Relaxed structures: Pa-3 RuTe2(110) on P63/mmc MoTe2(0001)

2 cells of RuTe2(110) on 10 of MoTe2(0001), with [001] along [1-100]; the film is strained by −2.3% and −4.3% in the plane and +2.2% along its normal. The learned potential PET-MAD placed the film on the substrate, for up to three pairs of terminations. DFT then relaxed up to 6 Å on each side of the interface, with the rest of the substrate held and the rest of the film rigid, and the same atoms of each slab alone.

The interface (40 Mo, 40 Ru and 160 Te atoms), relaxed in r2SCAN+rVV10:
240
Lattice="0 6.1415 0 -17.7291 0 0 0 0 64" pbc="T T F"
Te -15.961 1.024 6.638
Te -12.415 1.024 6.638
Te -8.87 1.024 6.638
Te -5.324 1.024 6.638
Te -1.778 1.024 6.638
Te -14.188 4.094 6.638
Te -10.642 4.094 6.638
Te -7.097 4.094 6.638
Te -3.551 4.094 6.638
Te -0.005 4.094 6.638
Mo -14.19 2.048 8.427
Mo -10.644 2.048 8.427
Mo -7.099 2.048 8.427
Mo -3.553 2.048 8.427
Mo -0.007 2.048 8.427
Mo -15.963 5.119 8.427
Mo -12.417 5.119 8.427
Mo -8.871 5.119 8.427
Mo -5.326 5.119 8.427
Mo -1.78 5.119 8.427
Te -15.962 1.024 10.221
Te -12.416 1.024 10.221
Te -8.87 1.024 10.221
Te -5.325 1.024 10.221
Te -1.779 1.024 10.221
Te -14.189 4.094 10.221
Te -10.643 4.094 10.221
Te -7.098 4.094 10.221
Te -3.552 4.094 10.221
Te -0.006 4.094 10.221
Te -14.183 2.047 13.699
Te -10.637 2.047 13.699
Te -7.092 2.047 13.699
Te -3.546 2.047 13.699
Te 0 2.047 13.699
Te -15.956 5.118 13.699
Te -12.41 5.118 13.699
Te -8.865 5.118 13.699
Te -5.319 5.118 13.699
Te -1.773 5.118 13.699
Mo -15.956 1.024 15.494
Mo -12.41 1.024 15.494
Mo -8.865 1.024 15.494
Mo -5.319 1.024 15.494
Mo -1.773 1.024 15.494
Mo -14.183 4.094 15.494
Mo -10.637 4.094 15.494
Mo -7.092 4.094 15.494
Mo -3.546 4.094 15.494
Mo 0 4.094 15.494
Te -14.183 2.047 17.29
Te -10.637 2.047 17.29
Te -7.092 2.047 17.29
Te -3.546 2.047 17.29
Te 0 2.047 17.29
Te -15.956 5.118 17.29
Te -12.41 5.118 17.29
Te -8.865 5.118 17.29
Te -5.319 5.118 17.29
Te -1.773 5.118 17.29
Te -15.956 1.024 20.819
Te -12.41 1.024 20.819
Te -8.865 1.024 20.819
Te -5.319 1.024 20.819
Te -1.773 1.024 20.819
Te -14.183 4.094 20.819
Te -10.637 4.094 20.819
Te -7.092 4.094 20.819
Te -3.546 4.094 20.819
Te 0 4.094 20.819
Mo -14.183 2.047 22.614
Mo -10.637 2.047 22.614
Mo -7.092 2.047 22.614
Mo -3.546 2.047 22.614
Mo 0 2.047 22.614
Mo -15.956 5.118 22.614
Mo -12.41 5.118 22.614
Mo -8.865 5.118 22.614
Mo -5.319 5.118 22.614
Mo -1.773 5.118 22.614
Te -15.956 1.024 24.409
Te -12.41 1.024 24.409
Te -8.865 1.024 24.409
Te -5.319 1.024 24.409
Te -1.773 1.024 24.409
Te -14.183 4.094 24.409
Te -10.637 4.094 24.409
Te -7.092 4.094 24.409
Te -3.546 4.094 24.409
Te 0 4.094 24.409
Te -0.025 2.034 27.844
Te -14.202 2.035 27.851
Te -10.637 2.04 27.872
Te -7.114 2.044 27.871
Te -3.565 2.038 27.884
Te -15.977 5.092 27.852
Te -12.416 5.112 27.868
Te -8.877 5.107 27.88
Te -5.345 5.106 27.884
Te -1.794 5.098 27.867
Mo -15.993 1.004 29.63
Mo -12.424 1.032 29.649
Mo -14.199 4.08 29.649
Mo -8.866 1.01 29.673
Mo -5.36 1.02 29.663
Mo -1.765 1.002 29.652
Mo -10.648 4.082 29.67
Mo -7.12 4.075 29.68
Mo -3.562 4.094 29.678
Mo -0.019 4.065 29.654
Te -14.237 2.021 31.421
Te -3.552 2.014 31.419
Te -15.97 5.101 31.431
Te -12.43 5.13 31.426
Te -10.638 2.027 31.457
Te -7.11 2.04 31.497
Te -0.008 2.028 31.466
Te -8.891 5.105 31.477
Te -5.353 5.122 31.453
Te -1.772 5.106 31.461
Te -12.643 3.338 34.304
Te -3.794 3.71 34.314
Te -13.729 0.621 35.295
Te -4.838 0.603 35.344
Te -16.155 5.297 35.347
Te -7.21 5.26 35.335
Ru -10.499 3.043 35.537
Ru -5.938 3.029 35.462
Ru -14.861 3.091 35.495
Ru -1.687 3.083 35.541
Te -10.483 5.495 36.303
Te -1.619 5.544 36.334
Te -17.115 2.225 36.476
Te -8.223 2.202 36.464
Ru -12.694 0.002 37.655
Ru -3.834 0.004 37.687
Te -11.523 2.317 37.722
Te -2.67 2.328 37.737
Te -13.854 3.837 37.686
Te -4.992 3.828 37.688
Ru -17.111 6.085 37.68
Ru -8.239 6.062 37.654
Te -14.903 0.733 38.8
Te -6.049 0.729 38.809
Te -17.145 3.8 38.839
Te -8.274 3.783 38.831
Te -9.311 0.711 39.979
Te -0.447 0.722 39.993
Ru -14.92 3.04 39.978
Ru -10.475 3.039 39.989
Ru -6.062 3.036 39.983
Ru -1.612 3.046 39.999
Te -11.631 5.359 39.954
Te -2.764 5.366 39.969
Te -12.698 2.276 41.122
Te -3.834 2.276 41.122
Te -14.911 5.345 41.162
Te -6.046 5.345 41.162
Te -15.971 2.281 42.308
Te -7.107 2.281 42.308
Te -9.427 3.797 42.294
Te -0.562 3.797 42.294
Ru -17.128 6.11 42.301
Ru -12.696 6.115 42.302
Ru -8.263 6.11 42.301
Ru -3.831 6.115 42.302
Te -10.481 0.74 43.439
Te -1.617 0.74 43.439
Te -12.7 3.808 43.484
Te -3.836 3.808 43.484
Te -13.755 0.723 44.631
Te -4.891 0.723 44.631
Ru -14.915 3.041 44.618
Ru -10.483 3.042 44.62
Ru -6.051 3.041 44.618
Ru -1.618 3.042 44.62
Te -16.072 5.357 44.613
Te -7.207 5.357 44.613
Te -17.131 2.276 45.761
Te -8.266 2.276 45.761
Te -10.478 5.345 45.801
Te -1.614 5.345 45.801
Te -11.539 2.281 46.947
Te -2.675 2.281 46.947
Te -13.859 3.797 46.933
Te -4.995 3.797 46.933
Ru -17.128 6.115 46.941
Ru -12.696 6.11 46.94
Ru -8.264 6.115 46.941
Ru -3.831 6.11 46.94
Te -14.913 0.74 48.078
Te -6.049 0.74 48.078
Te -17.133 3.808 48.123
Te -8.268 3.808 48.123
Te -9.323 0.723 49.27
Te -0.458 0.723 49.27
Ru -14.915 3.042 49.259
Ru -10.483 3.041 49.258
Ru -6.05 3.042 49.259
Ru -1.619 3.041 49.258
Te -11.639 5.357 49.252
Te -2.775 5.357 49.252
Te -12.698 2.276 50.401
Te -3.834 2.276 50.401
Te -14.911 5.345 50.44
Te -6.046 5.345 50.44
Te -15.971 2.281 51.587
Te -7.107 2.281 51.587
Te -9.427 3.797 51.572
Te -0.562 3.797 51.572
Ru -17.128 6.11 51.579
Ru -12.696 6.115 51.58
Ru -8.263 6.11 51.579
Ru -3.831 6.115 51.58
Te -10.474 0.721 52.742
Te -1.609 0.721 52.742
Te -12.694 3.817 52.776
Te -3.83 3.817 52.776
Te -16.076 5.362 53.83
Te -7.212 5.362 53.83
Te -13.745 0.751 53.876
Te -4.881 0.751 53.876
Ru -10.486 3.019 53.877
Ru -1.622 3.019 53.877
Ru -14.917 3.056 53.89
Ru -6.053 3.056 53.89
Te -17.132 2.377 55.174
Te -8.267 2.377 55.174
Te -10.472 5.295 55.151
Te -1.607 5.295 55.151
Ru -17.044 6.121 56.02
Ru -8.179 6.121 56.02
Ru -12.78 6.101 56.074
Ru -3.915 6.101 56.074
Te -11.528 2.219 56.261
Te -2.664 2.219 56.261
Te -13.901 3.68 56.279
Te -5.036 3.68 56.279
Te -14.957 0.344 57.411
Te -6.092 0.344 57.411

The strained slab of Pa-3 RuTe2(110) alone (40 Ru and 80 Te atoms), relaxed in r2SCAN+rVV10:
120
Lattice="0 6.1415 0 -17.7291 0 0 0 0 38.4" pbc="T T F"
Te -12.646 3.336 7.624
Te -3.782 3.337 7.625
Te -13.717 0.613 8.707
Te -4.852 0.613 8.707
Te -16.125 5.274 8.741
Te -7.26 5.274 8.742
Ru -14.834 3.074 8.906
Ru -5.969 3.074 8.906
Ru -10.529 3.028 8.95
Ru -1.665 3.028 8.95
Te -10.496 5.469 9.753
Te -1.632 5.469 9.753
Te -17.102 2.218 9.898
Te -8.238 2.218 9.898
Te -11.528 2.308 11.145
Te -2.664 2.308 11.145
Te -13.853 3.826 11.101
Te -4.989 3.826 11.101
Ru -17.115 6.069 11.076
Ru -12.697 6.135 11.079
Ru -8.25 6.069 11.076
Ru -3.832 6.135 11.079
Te -14.91 0.725 12.217
Te -6.046 0.725 12.217
Te -17.14 3.788 12.258
Te -8.276 3.788 12.258
Te -9.313 0.711 13.402
Te -0.449 0.711 13.402
Ru -14.921 3.031 13.4
Ru -10.478 3.035 13.414
Ru -6.057 3.031 13.4
Ru -1.614 3.035 13.414
Te -11.633 5.354 13.378
Te -2.769 5.354 13.378
Te -12.7 2.269 14.538
Te -3.835 2.269 14.538
Te -14.912 5.338 14.578
Te -6.047 5.338 14.578
Te -15.973 2.274 15.724
Te -7.108 2.274 15.724
Te -9.428 3.791 15.71
Te -0.564 3.791 15.71
Ru -17.129 6.103 15.717
Ru -12.697 6.108 15.718
Ru -8.265 6.103 15.717
Ru -3.833 6.108 15.718
Te -10.482 0.733 16.855
Te -1.618 0.733 16.855
Te -12.702 3.801 16.9
Te -3.837 3.801 16.9
Te -13.757 0.716 18.047
Te -4.892 0.716 18.047
Ru -14.917 3.034 18.035
Ru -10.484 3.035 18.036
Ru -6.052 3.034 18.035
Ru -1.62 3.035 18.036
Te -16.073 5.35 18.029
Te -7.208 5.35 18.029
Te -17.132 2.269 19.178
Te -8.268 2.269 19.178
Te -10.48 5.338 19.217
Te -1.615 5.338 19.217
Te -13.861 3.791 20.349
Te -4.996 3.791 20.349
Te -11.54 2.274 20.364
Te -2.676 2.274 20.364
Ru -17.13 6.108 20.357
Ru -12.697 6.103 20.356
Ru -8.265 6.108 20.357
Ru -3.833 6.103 20.356
Te -14.915 0.733 21.494
Te -6.05 0.733 21.494
Te -17.134 3.801 21.54
Te -8.269 3.801 21.54
Te -9.324 0.716 22.686
Te -0.46 0.716 22.686
Ru -14.916 3.035 22.675
Ru -10.485 3.034 22.674
Ru -6.052 3.035 22.675
Ru -1.62 3.034 22.674
Te -11.641 5.35 22.669
Te -2.776 5.35 22.669
Te -12.7 2.269 23.817
Te -3.835 2.269 23.817
Te -14.912 5.338 23.856
Te -6.047 5.338 23.856
Te -15.973 2.274 25.003
Te -7.108 2.274 25.003
Te -9.428 3.791 24.988
Te -0.564 3.791 24.988
Ru -17.129 6.103 24.996
Ru -12.697 6.108 24.996
Ru -8.265 6.103 24.996
Ru -3.833 6.108 24.996
Te -10.475 0.714 26.159
Te -1.611 0.714 26.159
Te -12.696 3.81 26.192
Te -3.831 3.81 26.192
Te -16.078 5.355 27.246
Te -7.213 5.355 27.246
Te -13.747 0.744 27.292
Te -4.882 0.744 27.292
Ru -14.919 3.049 27.306
Ru -10.488 3.012 27.293
Ru -6.054 3.049 27.306
Ru -1.623 3.012 27.293
Te -17.133 2.37 28.59
Te -8.269 2.37 28.59
Te -10.473 5.288 28.567
Te -1.609 5.288 28.567
Ru -17.045 6.114 29.436
Ru -8.18 6.114 29.436
Ru -12.781 6.094 29.49
Ru -3.916 6.094 29.49
Te -11.53 2.212 29.677
Te -2.665 2.212 29.677
Te -13.902 3.673 29.695
Te -5.038 3.673 29.695
Te -14.958 0.337 30.827
Te -6.093 0.337 30.827
